Relaxed structures from a DFT study of the Σ9 (552)/(-1-12)[1-10] asymmetric tilt grain boundary in fcc Al

They can include metastable forms and reference structures, such as a clean host or a free molecule. Learned potentials proposed many of the starting structures, and made any amorphous part.

One form of the boundary (Al126), relaxed in r2SCAN:
126
Lattice="2.8246 0 0 0 20.7568 0.0141 0 -6.0371 34.9657" pbc="T T T"
Al 1.412 0 0
Al 0 14.603 0.332
Al 1.412 8.457 0.514
Al 0 2.321 0.784
Al 1.412 16.9 1.132
Al 0 10.774 1.367
Al 1.412 4.629 1.588
Al 0 19.223 1.918
Al 1.412 13.077 2.224
Al 0 6.92 2.405
Al 1.412 0.798 2.704
Al 0 15.379 3.086
Al 1.412 9.241 3.229
Al 0 3.106 3.497
Al 1.412 17.68 3.832
Al 0 11.549 4.119
Al 1.412 5.375 4.328
Al 0 -0.713 4.596
Al 1.412 13.822 4.971
Al 0 7.694 5.094
Al 1.412 1.613 5.409
Al 1.412 9.992 5.939
Al 0 16.166 5.867
Al 0 3.818 6.295
Al 1.412 18.53 6.461
Al 1.412 6.175 6.984
Al 0 12.216 6.95
Al 0 0.221 7.297
Al 1.412 14.491 7.666
Al 0 8.427 7.767
Al 1.412 2.396 8.509
Al 1.412 10.533 8.785
Al 0 18.77 8.775
Al 0 4.802 8.902
Al 1.412 16.553 9.402
Al 1.412 7.376 9.836
Al 0 0.456 10.085
Al 0 14.202 10.106
Al 1.412 11.987 11
Al 1.412 -1.852 11.106
Al 1.412 5.015 11.189
Al 0 9.529 11.376
Al 0 2.728 11.655
Al 0 16.555 11.81
Al 1.412 0.463 12.586
Al 1.412 7.362 12.582
Al 1.412 14.278 12.606
Al 0 11.936 13.372
Al 0 -1.862 13.476
Al 0 5.056 13.532
Al 1.412 9.663 14.077
Al 1.412 2.748 14.201
Al 1.412 16.58 14.245
Al 0 0.461 15.045
Al 0 7.378 15.031
Al 0 14.255 15.033
Al 1.412 11.958 15.829
Al 1.412 -1.849 15.882
Al 1.412 5.063 15.925
Al 0 9.67 16.596
Al 0 2.767 16.68
Al 0 16.585 16.664
Al 1.412 0.468 17.496
Al 1.412 7.372 17.485
Al 1.412 14.276 17.474
Al 0 -1.842 18.306
Al 0 11.977 18.29
Al 0 5.073 18.373
Al 1.412 9.68 19.045
Al 1.412 2.785 19.141
Al 1.412 16.592 19.088
Al 0 0.489 19.936
Al 0 7.365 19.938
Al 0 14.282 19.925
Al 1.412 -1.837 20.724
Al 1.412 11.996 20.769
Al 1.412 5.081 20.893
Al 0 9.687 21.437
Al 0 16.605 21.494
Al 0 2.807 21.598
Al 1.412 0.466 22.364
Al 1.412 7.382 22.388
Al 1.412 14.28 22.383
Al 0 -1.811 23.16
Al 0 12.015 23.315
Al 0 5.214 23.594
Al 1.412 9.729 23.781
Al 1.412 16.595 23.864
Al 1.412 2.757 23.97
Al 0 0.542 24.864
Al 0 14.287 24.885
Al 1.412 7.367 25.134
Al 1.412 -1.809 25.568
Al 0 9.941 26.068
Al 0 -4.026 26.195
Al 1.412 4.21 26.185
Al 1.412 12.347 26.46
Al 0 6.316 27.203
Al 1.412 0.252 27.304
Al 0 14.522 27.673
Al 0 2.528 28.019
Al 1.412 8.569 27.986
Al 1.412 -3.787 28.509
Al 0 10.926 28.675
Al 1.412 4.752 29.031
Al 0 -1.423 29.103
Al 1.412 13.13 29.561
Al 0 7.049 29.876
Al 1.412 0.922 29.999
Al 0 15.456 30.374
Al 1.412 9.368 30.642
Al 0 3.194 30.851
Al 1.412 -2.936 31.137
Al 0 11.637 31.473
Al 1.412 5.503 31.741
Al 0 -0.635 31.884
Al 1.412 13.946 32.266
Al 0 7.823 32.565
Al 1.412 1.666 32.746
Al 0 -4.479 33.052
Al 1.412 10.114 33.382
Al 0 3.969 33.603
Al 1.412 -2.156 33.838
Al 0 12.422 34.186
Al 1.412 6.286 34.456
Al 0 0.14 34.638

The cleaved cell (Al18), relaxed in r2SCAN:
18
Lattice="2.8246 0 0 0 6.9189 0 0 0 27.6773" pbc="T T F"
Al 1.409 4.635 7.02
Al 2.822 2.362 7.794
Al 1.409 0.06 8.484
Al 2.822 4.644 9.429
Al 1.409 2.332 10.225
Al 2.822 0.019 10.958
Al 1.409 4.626 11.818
Al 2.822 2.31 12.625
Al 1.409 0.003 13.413
Al 2.822 4.614 14.264
Al 1.409 2.307 15.052
Al 2.822 6.909 15.86
Al 1.409 4.598 16.719
Al 2.822 2.285 17.453
Al 1.409 6.892 18.249
Al 2.822 4.557 19.194
Al 1.409 2.255 19.884
Al 2.822 6.901 20.657
